Relaxed structures from a DFT study of interstitial Co inside the layer in free-standing monolayer 2H-WSe2

They can include metastable forms and reference structures, such as a clean host or a free molecule. Learned potentials proposed many of the starting structures, and made any amorphous part.

A slab (CoSe72W36, charge -1), relaxed in HSE06:
109
Lattice="19.7233 0 0 -9.8616 17.0809 0 0 0 19" pbc="T T F"
Se 9.86 13.123 7.727
Se -8.079 16.218 7.727
Se 8.081 16.215 7.729
Se 0 2.085 7.801
Se -6.414 13.194 7.801
Se 6.414 13.194 7.801
Se 3.307 1.949 7.902
Se 6.586 1.906 7.936
Se 9.862 1.902 7.946
Se 13.138 1.906 7.936
Se 16.417 1.949 7.901
Se 8.22 4.745 7.946
Se 11.504 4.745 7.946
Se -1.655 4.804 7.925
Se 1.656 4.804 7.925
Se 4.938 4.763 7.936
Se 14.786 4.763 7.936
Se -3.278 7.598 7.94
Se 0 7.61 7.941
Se 3.278 7.598 7.94
Se 6.563 7.579 7.936
Se 9.862 7.58 7.936
Se 13.16 7.579 7.936
Se -4.887 10.401 7.924
Se -1.629 10.432 7.941
Se 1.629 10.432 7.941
Se 4.887 10.401 7.924
Se 8.185 10.398 7.902
Se 11.539 10.398 7.901
Se -3.232 13.269 7.924
Se 0 13.276 7.94
Se 3.232 13.269 7.924
Se -4.878 16.126 7.901
Se -1.625 16.131 7.935
Se 1.626 16.131 7.935
Se 4.879 16.126 7.901
Co 9.864 15.182 8.693
W 0 0.251 9.44
W -8.002 14.111 9.441
W 8.002 14.111 9.44
W 3.331 0.026 9.523
W 16.394 0.026 9.524
W 9.862 11.339 9.524
W 9.862 0.003 9.606
W 8.221 2.85 9.605
W 11.503 2.85 9.605
W -1.634 2.894 9.558
W 1.634 2.894 9.558
W 4.934 2.865 9.587
W 14.789 2.865 9.587
W -3.295 5.712 9.602
W 0 5.718 9.597
W 3.295 5.712 9.602
W 6.575 5.695 9.606
W 9.862 5.693 9.605
W 13.148 5.695 9.606
W -4.92 8.527 9.601
W -1.64 8.544 9.61
W 1.64 8.544 9.61
W 4.921 8.527 9.602
W 8.206 8.531 9.587
W 11.518 8.531 9.587
W -6.531 11.374 9.557
W -3.267 11.378 9.596
W 0 11.385 9.61
W 3.268 11.378 9.596
W 6.531 11.374 9.557
W -4.896 14.206 9.557
W -1.626 14.234 9.601
W 1.626 14.234 9.601
W 4.897 14.205 9.557
W -3.271 17.077 9.587
W 3.272 17.077 9.587
Se 9.862 13.316 11.042
Se -8.243 16.119 11.042
Se 8.244 16.119 11.042
Se 3.276 1.889 11.214
Se 16.448 1.889 11.214
Se -4.923 10.431 11.25
Se 4.924 10.431 11.25
Se 8.221 10.455 11.214
Se 11.503 10.455 11.214
Se -3.276 13.285 11.249
Se 3.276 13.285 11.25
Se -4.945 16.128 11.214
Se 4.946 16.129 11.213
Se 6.567 1.895 11.252
Se 9.862 1.9 11.268
Se 13.157 1.895 11.252
Se 0 1.962 11.26
Se 4.931 4.745 11.264
Se 8.219 4.746 11.268
Se 11.505 4.746 11.268
Se 14.793 4.745 11.264
Se -1.648 4.757 11.25
Se 1.648 4.757 11.25
Se -3.284 7.595 11.272
Se 0 7.596 11.273
Se 3.285 7.595 11.273
Se 6.575 7.594 11.264
Se 9.862 7.603 11.252
Se 13.148 7.594 11.264
Se -1.641 10.439 11.273
Se 1.642 10.439 11.273
Se -6.52 13.255 11.26
Se 0 13.284 11.272
Se 6.52 13.255 11.26
Se -1.644 16.134 11.264
Se 1.645 16.134 11.264

A slab (CoSe72W36, charge -1, net moment 2 μB), relaxed in HSE06:
109
Lattice="19.7233 0 0 -9.8616 17.0809 0 0 0 19" pbc="T T F"
Se 9.837 13.053 7.708
Se -6.398 13.182 7.75
Se -8.038 16.281 7.707
Se 8.031 16.258 7.709
Se 0.006 2.114 7.761
Se 6.397 13.175 7.755
Se 13.132 1.909 7.946
Se 3.327 1.966 7.9
Se 16.403 1.969 7.895
Se -1.658 4.813 7.929
Se 1.663 4.812 7.931
Se 14.781 4.768 7.949
Se -3.278 7.599 7.947
Se 0.002 7.612 7.948
Se 13.16 7.574 7.948
Se -4.883 10.395 7.924
Se -1.625 10.428 7.944
Se 1.629 10.428 7.947
Se 4.885 10.391 7.93
Se 8.181 10.372 7.902
Se 11.543 10.378 7.898
Se -3.225 13.266 7.922
Se 0 13.274 7.945
Se 3.225 13.265 7.926
Se -4.858 16.129 7.895
Se -1.621 16.132 7.946
Se 1.62 16.132 7.946
Se 4.857 16.127 7.893
Se 6.594 1.909 7.952
Se 9.862 1.903 7.966
Se 8.223 4.744 7.969
Se 11.502 4.744 7.967
Se 4.946 4.766 7.953
Se 3.282 7.597 7.952
Se 6.565 7.57 7.953
Se 9.863 7.571 7.955
Co 9.866 15.179 8.396
W -0.018 0.275 9.383
W -7.974 14.104 9.393
W 7.965 14.121 9.387
W 3.347 0.036 9.515
W 16.377 0.037 9.511
W -1.621 2.89 9.546
W 1.633 2.887 9.548
W 9.862 11.318 9.517
W -6.532 11.387 9.54
W 6.537 11.38 9.546
W -4.909 14.195 9.539
W 4.91 14.19 9.543
W 9.861 0.001 9.621
W 8.221 2.849 9.627
W 11.507 2.847 9.625
W 4.941 2.867 9.601
W 14.784 2.867 9.595
W -3.296 5.715 9.61
W 0.001 5.72 9.601
W 3.3 5.712 9.614
W 6.578 5.693 9.628
W 9.863 5.691 9.629
W 13.148 5.696 9.624
W -4.92 8.528 9.609
W -1.639 8.544 9.617
W 1.642 8.543 9.619
W 4.924 8.524 9.614
W 8.206 8.525 9.603
W 11.521 8.53 9.599
W -3.265 11.376 9.595
W 0 11.383 9.616
W 3.266 11.376 9.599
W -1.625 14.231 9.606
W 1.623 14.231 9.608
W -3.269 17.075 9.596
W 3.268 17.079 9.593
Se 9.855 13.352 10.966
Se -8.271 16.113 10.973
Se 8.251 16.119 10.989
Se 0.004 1.943 11.236
Se 3.27 1.884 11.213
Se 16.456 1.89 11.209
Se -1.645 4.748 11.248
Se 1.645 4.747 11.25
Se -4.93 10.442 11.243
Se 4.932 10.44 11.248
Se 8.222 10.465 11.215
Se 11.508 10.467 11.213
Se -6.539 13.265 11.238
Se -3.288 13.285 11.242
Se 3.287 13.287 11.245
Se 6.54 13.261 11.238
Se -4.951 16.116 11.21
Se 4.949 16.118 11.207
Se 6.565 1.888 11.269
Se 9.864 1.896 11.287
Se 13.164 1.889 11.266
Se 4.929 4.743 11.282
Se 8.22 4.744 11.293
Se 11.509 4.744 11.289
Se 14.797 4.744 11.276
Se -3.284 7.598 11.281
Se 0 7.594 11.28
Se 3.285 7.596 11.285
Se 6.575 7.596 11.283
Se 9.865 7.606 11.271
Se 13.152 7.599 11.278
Se -1.644 10.44 11.277
Se 1.644 10.44 11.279
Se -0.001 13.281 11.279
Se -1.647 16.127 11.274
Se 1.649 16.129 11.273

A slab (CoSe72W36, charge -2, net moment 1 μB), relaxed in r2SCAN+rVV10:
109
Lattice="19.7951 0 0 -9.8975 17.143 0 0 0 19" pbc="T T F"
Se 6.59 1.896 7.74
Se 9.898 1.904 7.735
Se 13.208 1.896 7.74
Se 0.002 1.969 7.718
Se 1.657 4.771 7.749
Se 4.949 4.758 7.733
Se 8.249 4.759 7.73
Se 11.547 4.759 7.732
Se 14.848 4.757 7.735
Se -3.296 7.622 7.722
Se 0 7.623 7.727
Se 3.297 7.621 7.721
Se 6.599 7.619 7.732
Se 9.899 7.625 7.738
Se 13.198 7.62 7.734
Se -4.941 10.467 7.746
Se -1.647 10.475 7.726
Se 1.647 10.475 7.726
Se 4.942 10.466 7.746
Se -6.547 13.301 7.724
Se -3.289 13.33 7.748
Se 0 13.328 7.723
Se 3.291 13.332 7.75
Se 6.548 13.299 7.722
Se -1.653 16.187 7.739
Se 1.655 16.187 7.739
Se 3.289 1.894 7.783
Se 16.508 1.894 7.783
Se -1.655 4.77 7.75
Se 8.25 10.488 7.782
Se 11.546 10.489 7.782
Se -4.965 16.182 7.783
Se 4.966 16.182 7.783
Se 9.896 13.36 7.935
Se -8.272 16.183 7.934
Se 8.271 16.181 7.933
W 6.61 -0.001 9.413
W 13.188 -0.001 9.414
W -1.627 2.889 9.437
W 1.631 2.891 9.437
W 4.96 2.869 9.412
W 8.241 2.855 9.395
W 11.556 2.854 9.396
W 14.838 2.866 9.413
W -3.309 5.737 9.398
W 0.001 5.737 9.401
W 3.311 5.736 9.397
W 6.599 5.713 9.393
W 9.897 5.716 9.394
W 13.197 5.713 9.394
W -4.934 8.557 9.398
W -1.651 8.573 9.391
W 1.651 8.572 9.39
W 4.936 8.554 9.397
W 8.242 8.553 9.409
W 11.554 8.555 9.41
W -6.553 11.423 9.438
W -3.28 11.416 9.403
W 0 11.429 9.391
W 3.281 11.416 9.403
W 6.555 11.422 9.437
W -4.928 14.246 9.439
W 4.932 14.246 9.439
W -1.63 14.275 9.4
W 1.628 14.276 9.4
W 0.001 17.139 9.396
W 3.335 0.021 9.472
W 16.462 0.02 9.473
W -0.001 0.253 9.547
W 9.898 11.385 9.47
W -8.042 14.169 9.543
W 8.038 14.167 9.544
Co 9.899 15.238 10.304
Se 6.608 1.908 11.072
Se 9.898 1.906 11.054
Se 13.189 1.908 11.073
Se 16.481 1.95 11.097
Se 3.317 1.951 11.096
Se -1.661 4.812 11.07
Se 1.663 4.813 11.071
Se 4.956 4.776 11.065
Se 8.25 4.76 11.056
Se 11.546 4.76 11.055
Se 14.841 4.775 11.065
Se -3.291 7.625 11.066
Se 0 7.635 11.059
Se 3.292 7.624 11.065
Se 6.589 7.605 11.065
Se 9.898 7.605 11.069
Se 13.208 7.606 11.064
Se -4.909 10.44 11.077
Se 4.91 10.438 11.075
Se 8.216 10.435 11.092
Se 11.58 10.436 11.092
Se -1.636 10.468 11.062
Se 1.636 10.468 11.061
Se -3.251 13.315 11.077
Se 0 13.321 11.069
Se 3.253 13.315 11.074
Se -4.903 16.178 11.097
Se -1.635 16.184 11.064
Se 1.637 16.184 11.064
Se 4.905 16.178 11.098
Se 0.002 2.076 11.205
Se -6.46 13.248 11.197
Se 6.459 13.245 11.199
Se 9.894 13.174 11.278
Se -8.119 16.277 11.282
Se 8.12 16.273 11.282

A slab (CoSe72W36, charge -2, net moment 3 μB), relaxed in r2SCAN+rVV10:
109
Lattice="19.7951 0 0 -9.8975 17.143 0 0 0 19" pbc="T T F"
Se 0 2.098 7.748
Se 9.899 13.124 7.717
Se -6.428 13.233 7.746
Se 6.429 13.233 7.748
Se -8.067 16.291 7.717
Se 8.069 16.292 7.716
Se 6.612 1.91 7.941
Se 13.183 1.91 7.94
Se 3.328 1.962 7.898
Se 16.468 1.962 7.897
Se -1.663 4.817 7.927
Se 1.664 4.817 7.927
Se 4.958 4.778 7.945
Se 14.838 4.777 7.944
Se -3.289 7.622 7.939
Se 0.001 7.635 7.942
Se 3.29 7.622 7.939
Se 6.588 7.6 7.945
Se 9.898 7.601 7.941
Se 13.208 7.6 7.944
Se -4.905 10.433 7.926
Se 4.906 10.433 7.927
Se 8.211 10.419 7.898
Se 11.585 10.419 7.896
Se -1.633 10.464 7.941
Se 1.634 10.464 7.942
Se -3.242 13.314 7.926
Se 0.001 13.32 7.939
Se 3.243 13.314 7.927
Se -4.882 16.183 7.897
Se -1.629 16.187 7.944
Se 1.63 16.187 7.944
Se 4.883 16.183 7.897
Se 9.898 1.906 7.961
Se 8.251 4.758 7.961
Se 11.545 4.758 7.961
Co 9.898 15.236 8.437
W 0 0.285 9.41
W -7.999 14.14 9.407
W 8 14.141 9.41
W 3.353 0.027 9.521
W 16.444 0.028 9.52
W -1.617 2.885 9.548
W 1.617 2.885 9.548
W -6.555 11.439 9.547
W 6.556 11.439 9.548
W 9.899 11.366 9.52
W -4.938 14.24 9.547
W 4.939 14.24 9.548
W 4.958 2.869 9.595
W 8.244 2.852 9.621
W 11.552 2.852 9.621
W 14.838 2.869 9.595
W -3.306 5.735 9.607
W 0 5.737 9.597
W 3.307 5.735 9.608
W 6.598 5.712 9.619
W 9.898 5.717 9.621
W 13.198 5.712 9.619
W -4.932 8.552 9.607
W -1.648 8.57 9.614
W 1.649 8.57 9.614
W 4.933 8.551 9.608
W 8.24 8.555 9.595
W 11.556 8.555 9.595
W -3.276 11.413 9.597
W 0 11.425 9.614
W 3.277 11.414 9.597
W -1.626 14.278 9.607
W 1.627 14.278 9.607
W -3.282 17.141 9.595
W 0.001 17.14 9.619
W 3.283 17.141 9.595
Se 9.898 13.382 10.999
Se -8.291 16.163 11
Se 8.292 16.163 11
Se 3.278 1.892 11.216
Se 16.517 1.892 11.215
Se -1.65 4.76 11.246
Se 1.651 4.76 11.246
Se -4.948 10.473 11.246
Se 4.949 10.473 11.246
Se 8.247 10.498 11.215
Se 11.55 10.497 11.215
Se -3.298 13.331 11.246
Se 3.299 13.332 11.246
Se -4.967 16.175 11.215
Se 4.968 16.175 11.215
Se 6.585 1.894 11.271
Se 9.898 1.902 11.284
Se 13.211 1.894 11.271
Se 0 1.951 11.264
Se 4.943 4.757 11.275
Se 8.248 4.76 11.284
Se 11.548 4.76 11.284
Se 14.853 4.757 11.275
Se -3.293 7.62 11.284
Se 0 7.618 11.279
Se 3.294 7.62 11.284
Se 6.598 7.623 11.275
Se 9.898 7.634 11.271
Se 13.199 7.623 11.274
Se -1.648 10.473 11.278
Se 1.649 10.473 11.279
Se -6.556 13.307 11.262
Se 0 13.325 11.284
Se 6.556 13.307 11.264
Se -1.654 16.184 11.275
Se 1.655 16.184 11.275

A slab (CoSe72W36, net moment 1 μB), relaxed in HSE06:
109
Lattice="19.7233 0 0 -9.8616 17.0809 0 0 0 19" pbc="T T F"
Se 6.566 1.898 7.229
Se 9.854 1.9 7.217
Se 13.14 1.903 7.224
Se 16.412 1.912 7.235
Se -1.647 4.737 7.232
Se 1.639 4.72 7.247
Se 4.924 4.734 7.235
Se 8.211 4.746 7.219
Se 11.498 4.749 7.215
Se 14.784 4.751 7.224
Se -3.287 7.59 7.218
Se 0.001 7.579 7.229
Se 3.287 7.586 7.224
Se 6.573 7.593 7.221
Se 9.857 7.597 7.219
Se 13.144 7.598 7.217
Se -4.928 10.438 7.218
Se -1.64 10.436 7.218
Se 1.648 10.436 7.219
Se 4.936 10.442 7.224
Se 8.224 10.45 7.235
Se 11.501 10.446 7.229
Se -6.577 13.287 7.249
Se -3.287 13.286 7.224
Se 0.005 13.284 7.218
Se 3.299 13.291 7.229
Se 6.593 13.302 7.247
Se -4.933 16.134 7.25
Se -1.642 16.13 7.218
Se 1.645 16.133 7.218
Se 4.936 16.139 7.232
Se -0.019 1.852 7.331
Se 3.277 1.887 7.258
Se 9.867 13.3 7.258
Se -8.2 16.122 7.269
Se 8.249 16.172 7.331
W 6.592 0.001 8.89
W 9.862 0 8.878
W 13.141 0 8.886
W 16.379 0.054 8.915
W 1.664 2.846 8.934
W 4.932 2.839 8.906
W 8.215 2.849 8.883
W 11.493 2.853 8.879
W 14.772 2.859 8.895
W 18.004 2.87 8.915
W -3.291 5.701 8.886
W -0.004 5.686 8.901
W 3.286 5.695 8.894
W 6.574 5.696 8.885
W 9.857 5.697 8.879
W 13.138 5.702 8.879
W -4.931 8.541 8.878
W -1.645 8.539 8.881
W 1.645 8.54 8.883
W 4.931 8.541 8.883
W 8.216 8.541 8.885
W 11.502 8.543 8.883
W -6.566 11.373 8.89
W -3.282 11.384 8.881
W 0.004 11.385 8.879
W 3.289 11.387 8.883
W 6.573 11.388 8.894
W 9.869 11.391 8.906
W -8.209 14.225 8.933
W -4.918 14.227 8.902
W -1.638 14.232 8.881
W 1.644 14.236 8.881
W 4.936 14.242 8.901
W 8.229 14.217 8.933
W -6.562 17.079 8.934
W -9.757 17.021 8.989
Se 9.857 1.899 10.541
Se 13.124 1.905 10.547
Se 8.218 4.748 10.543
Se 11.497 4.75 10.541
Se 14.775 4.764 10.547
Se -3.291 7.598 10.544
Se -0.001 7.597 10.547
Se 3.288 7.598 10.548
Se 6.573 7.593 10.546
Se 9.859 7.591 10.543
Se 13.146 7.595 10.541
Se -4.919 10.428 10.546
Se -1.638 10.436 10.541
Se 1.644 10.438 10.544
Se 4.926 10.435 10.548
Se 0.005 13.282 10.541
Se 3.282 13.284 10.547
Se -1.628 16.127 10.546
Se 1.637 16.132 10.544
Se 3.306 1.903 10.593
Se 6.588 1.898 10.555
Se 16.383 1.929 10.588
Se -0.026 1.997 10.616
Se -1.664 4.772 10.569
Se 1.651 4.764 10.569
Se 4.936 4.751 10.553
Se 8.216 10.432 10.553
Se 11.513 10.427 10.555
Se -6.545 13.248 10.564
Se -3.269 13.275 10.55
Se 6.561 13.269 10.569
Se 9.867 13.267 10.593
Se -4.883 16.125 10.564
Se 4.897 16.136 10.569
Se 8.12 16.106 10.615
Se -8.053 16.037 10.686
Co -9.803 17.047 11.785

A slab (CoSe72W36, charge +2, net moment 1 μB), relaxed in HSE06:
109
Lattice="19.7233 0 0 -9.8616 17.0809 0 0 0 19" pbc="T T F"
Se 0.001 2.114 7.708
Se 3.305 1.93 7.84
Se 16.42 1.93 7.84
Se -1.664 4.807 7.848
Se 1.665 4.807 7.848
Se -6.436 13.196 7.753
Se 6.438 13.196 7.753
Se -8.188 16.163 7.838
Se 8.19 16.163 7.84
Se 6.586 1.901 7.861
Se 9.862 1.9 7.859
Se 13.139 1.901 7.861
Se 8.223 4.74 7.859
Se 11.502 4.74 7.859
Se 4.943 4.758 7.852
Se 14.782 4.757 7.853
Se -3.283 7.604 7.853
Se 0.001 7.615 7.854
Se 3.285 7.604 7.853
Se 6.572 7.578 7.858
Se 9.862 7.576 7.867
Se 13.153 7.578 7.859
Se -4.907 10.405 7.867
Se -1.636 10.44 7.859
Se 1.637 10.44 7.859
Se 4.908 10.405 7.867
Se 8.204 10.41 7.865
Se 11.52 10.41 7.865
Se -3.247 13.28 7.866
Se 0.001 13.281 7.857
Se 3.249 13.28 7.866
Se 9.863 13.251 7.9
Se -4.899 16.127 7.851
Se -1.63 16.134 7.858
Se 1.632 16.134 7.858
Se 4.901 16.127 7.851
Co 9.864 15.234 9.323
W 3.334 0.03 9.494
W 9.862 0.006 9.527
W 16.391 0.03 9.495
W 0.001 0.417 9.45
W 8.224 2.848 9.525
W 11.501 2.848 9.525
W -1.639 2.895 9.497
W 1.64 2.895 9.497
W 4.934 2.862 9.515
W 14.791 2.862 9.515
W 0.001 5.724 9.514
W 3.306 5.719 9.519
W 6.581 5.688 9.525
W 9.862 5.682 9.527
W 13.143 5.688 9.525
W 16.419 5.719 9.519
W -1.642 8.547 9.525
W 1.643 8.547 9.525
W 4.925 8.517 9.528
W 8.208 8.523 9.527
W 11.517 8.523 9.527
W 14.8 8.517 9.528
W 9.863 11.319 9.533
W -6.548 11.373 9.527
W -3.271 11.378 9.528
W 0.001 11.388 9.528
W 3.272 11.378 9.528
W 6.549 11.374 9.527
W -7.907 14.025 9.516
W 7.91 14.026 9.516
W -4.916 14.213 9.52
W -1.62 14.24 9.527
W 1.622 14.24 9.527
W 4.918 14.213 9.52
W -3.274 17.076 9.521
W 3.276 17.076 9.522
Se 9.862 13.252 11.119
Se -8.243 16.129 11.06
Se 8.245 16.129 11.06
Se 3.286 1.915 11.165
Se 6.576 1.901 11.181
Se 9.862 1.901 11.193
Se 13.148 1.901 11.181
Se 16.439 1.915 11.165
Se 4.936 4.749 11.188
Se 8.221 4.738 11.193
Se 11.504 4.738 11.193
Se 14.788 4.749 11.188
Se -1.658 4.785 11.173
Se 1.659 4.785 11.173
Se -3.281 7.596 11.196
Se 0.001 7.603 11.19
Se 3.282 7.596 11.196
Se 6.571 7.575 11.196
Se 9.862 7.576 11.188
Se 13.153 7.575 11.196
Se -4.907 10.406 11.189
Se -1.636 10.437 11.196
Se 1.637 10.437 11.196
Se 4.908 10.406 11.189
Se 8.205 10.408 11.193
Se 11.52 10.408 11.193
Se -3.254 13.284 11.185
Se 0.001 13.282 11.199
Se 3.255 13.284 11.185
Se -4.923 16.135 11.175
Se -1.636 16.137 11.194
Se 1.637 16.137 11.194
Se 4.925 16.135 11.175
Se 0.001 2.061 11.254
Se -6.446 13.209 11.292
Se 6.448 13.209 11.292

A slab (CoSe72W36, charge +1), relaxed in HSE06:
109
Lattice="19.7233 0 0 -9.8616 17.0809 0 0 0 19" pbc="T T F"
Se 0.242 2.038 7.701
Se 16.199 2.038 7.701
Se 8.22 15.855 7.701
Co 18.082 0.95 7.826
Se -1.641 4.87 7.795
Se -8.109 16.071 7.795
Se 4.826 16.071 7.795
Se 3.372 1.911 7.894
Se 6.601 1.905 7.948
Se 9.839 1.905 7.948
Se 13.068 1.911 7.894
Se 1.697 4.812 7.894
Se 14.743 4.812 7.894
Se -3.299 7.632 7.922
Se 0.016 7.632 7.922
Se 3.307 7.611 7.948
Se 13.133 7.611 7.948
Se -4.926 10.441 7.944
Se 1.643 10.441 7.944
Se 4.926 10.415 7.948
Se 11.514 10.415 7.948
Se -1.641 10.451 7.938
Se 6.545 13.208 7.894
Se 9.895 13.208 7.894
Se -6.545 13.254 7.922
Se -3.275 13.28 7.938
Se -0.008 13.28 7.938
Se 3.262 13.255 7.922
Se -4.888 16.125 7.922
Se -1.641 16.13 7.944
Se 1.605 16.125 7.922
Se 4.959 4.761 7.954
Se 8.22 4.753 7.971
Se 11.481 4.761 7.954
Se 6.583 7.589 7.971
Se 9.858 7.589 7.971
Se 8.22 10.409 7.954
W -1.641 2.966 9.368
W -9.757 17.023 9.368
W 6.474 17.023 9.368
W 1.711 2.886 9.526
W 14.729 2.886 9.526
W -3.284 5.701 9.543
W 0.001 5.701 9.543
W -8.21 14.233 9.543
W 4.927 14.233 9.543
W 8.22 14.159 9.526
W -6.568 17.078 9.543
W 3.285 17.078 9.543
W 6.585 0.005 9.605
W 9.855 0.005 9.606
W 4.954 2.85 9.603
W 11.487 2.85 9.603
W 8.22 2.851 9.628
W 3.301 5.712 9.603
W 6.581 5.697 9.634
W 9.859 5.697 9.634
W 13.139 5.712 9.603
W -4.936 8.547 9.606
W -1.641 8.549 9.59
W 1.653 8.547 9.606
W 4.936 8.54 9.628
W 8.22 8.536 9.634
W 11.505 8.54 9.628
W -6.571 11.379 9.606
W -3.284 11.389 9.607
W 0.001 11.389 9.607
W 3.288 11.379 9.606
W 6.568 11.369 9.603
W 9.873 11.369 9.603
W -4.922 14.231 9.59
W -1.641 14.233 9.607
W 1.64 14.231 9.59
Se -0.028 1.881 11.016
Se 16.468 1.882 11.016
Se 8.22 16.167 11.016
Se 3.277 1.889 11.223
Se 13.163 1.889 11.223
Se -1.641 4.719 11.185
Se 1.631 4.74 11.222
Se 14.809 4.74 11.223
Se -3.28 7.573 11.24
Se -0.003 7.573 11.24
Se -6.587 13.3 11.24
Se 3.304 13.3 11.24
Se 6.574 13.301 11.223
Se 9.866 13.301 11.223
Se -8.239 16.146 11.185
Se -4.948 16.138 11.24
Se 1.665 16.138 11.24
Se 4.956 16.146 11.185
Se 6.574 1.893 11.281
Se 9.866 1.893 11.281
Se 4.926 4.741 11.279
Se 8.22 4.743 11.299
Se 11.515 4.741 11.279
Se 3.283 7.593 11.281
Se 6.575 7.594 11.299
Se 9.866 7.594 11.299
Se 13.157 7.593 11.281
Se -4.926 10.441 11.272
Se -1.641 10.433 11.267
Se 1.643 10.441 11.272
Se 4.929 10.444 11.281
Se 8.22 10.448 11.279
Se 11.511 10.444 11.281
Se -3.29 13.289 11.267
Se 0.007 13.289 11.267
Se -1.641 16.13 11.272

A slab (CoSe72W36, charge +1, net moment 2 μB), relaxed in HSE06:
109
Lattice="19.7233 0 0 -9.8616 17.0809 0 0 0 19" pbc="T T F"
Se 0.001 2.147 7.715
Se 3.309 1.943 7.85
Se 16.416 1.943 7.85
Se -6.432 13.185 7.78
Se 6.433 13.185 7.78
Se -8.149 16.203 7.771
Se 8.151 16.203 7.771
Se 6.587 1.901 7.886
Se 9.862 1.898 7.891
Se 13.138 1.901 7.886
Se 8.223 4.739 7.893
Se 11.502 4.739 7.893
Se -1.665 4.824 7.867
Se 1.666 4.824 7.867
Se 4.944 4.762 7.881
Se 14.781 4.762 7.881
Se -3.284 7.607 7.886
Se 0.001 7.622 7.884
Se 3.285 7.607 7.886
Se 6.571 7.576 7.891
Se 9.862 7.574 7.898
Se 13.154 7.576 7.891
Se -4.9 10.4 7.893
Se -1.634 10.439 7.892
Se 1.635 10.439 7.892
Se 4.902 10.4 7.893
Se 8.2 10.4 7.888
Se 11.525 10.4 7.888
Se 9.862 13.199 7.857
Se -3.244 13.273 7.891
Se 0.001 13.279 7.889
Se 3.245 13.273 7.891
Se -4.889 16.121 7.861
Se -1.628 16.131 7.886
Se 1.63 16.131 7.886
Se 4.891 16.121 7.861
Co 9.862 15.235 9.081
W 0.001 0.391 9.41
W 3.334 0.029 9.487
W 16.39 0.029 9.487
W -1.637 2.91 9.502
W 1.638 2.91 9.502
W 4.932 2.863 9.536
W 14.792 2.863 9.536
W -3.303 5.72 9.547
W 0.001 5.729 9.539
W 3.304 5.72 9.547
W 9.862 11.315 9.546
W -6.538 11.366 9.547
W 6.539 11.366 9.547
W -7.953 14.033 9.504
W 7.955 14.033 9.504
W -4.914 14.208 9.533
W 4.915 14.208 9.533
W -3.277 17.073 9.542
W 3.279 17.073 9.542
W 9.862 0.003 9.556
W 8.222 2.845 9.554
W 11.502 2.845 9.554
W 6.579 5.687 9.557
W 9.862 5.682 9.559
W 13.145 5.687 9.557
W -1.641 8.549 9.558
W 1.643 8.549 9.558
W 4.925 8.52 9.559
W 8.208 8.519 9.556
W 11.517 8.519 9.556
W 14.8 8.52 9.559
W -3.271 11.376 9.557
W 0.001 11.388 9.561
W 3.272 11.376 9.557
W -1.623 14.237 9.556
W 1.625 14.237 9.556
Se -8.263 16.127 11.011
Se 8.264 16.127 11.011
Se 9.862 13.247 11.123
Se 3.274 1.903 11.169
Se 6.568 1.896 11.203
Se 9.862 1.897 11.221
Se 13.157 1.896 11.203
Se 16.45 1.903 11.169
Se 0.001 2.038 11.231
Se 4.932 4.744 11.214
Se 8.219 4.735 11.223
Se 11.505 4.735 11.222
Se 14.793 4.744 11.214
Se -1.654 4.779 11.194
Se 1.655 4.779 11.194
Se -3.281 7.595 11.226
Se 0.001 7.602 11.22
Se 3.282 7.595 11.226
Se 6.572 7.575 11.225
Se 9.862 7.578 11.218
Se 13.153 7.575 11.225
Se -4.909 10.41 11.219
Se -1.637 10.438 11.227
Se 1.638 10.438 11.227
Se 4.911 10.41 11.219
Se 8.208 10.414 11.213
Se 11.516 10.414 11.213
Se -3.264 13.285 11.209
Se 0.001 13.284 11.227
Se 3.266 13.285 11.209
Se -4.942 16.134 11.184
Se -1.642 16.136 11.219
Se 1.643 16.136 11.219
Se 4.943 16.134 11.184
Se -6.471 13.219 11.285
Se 6.472 13.219 11.285
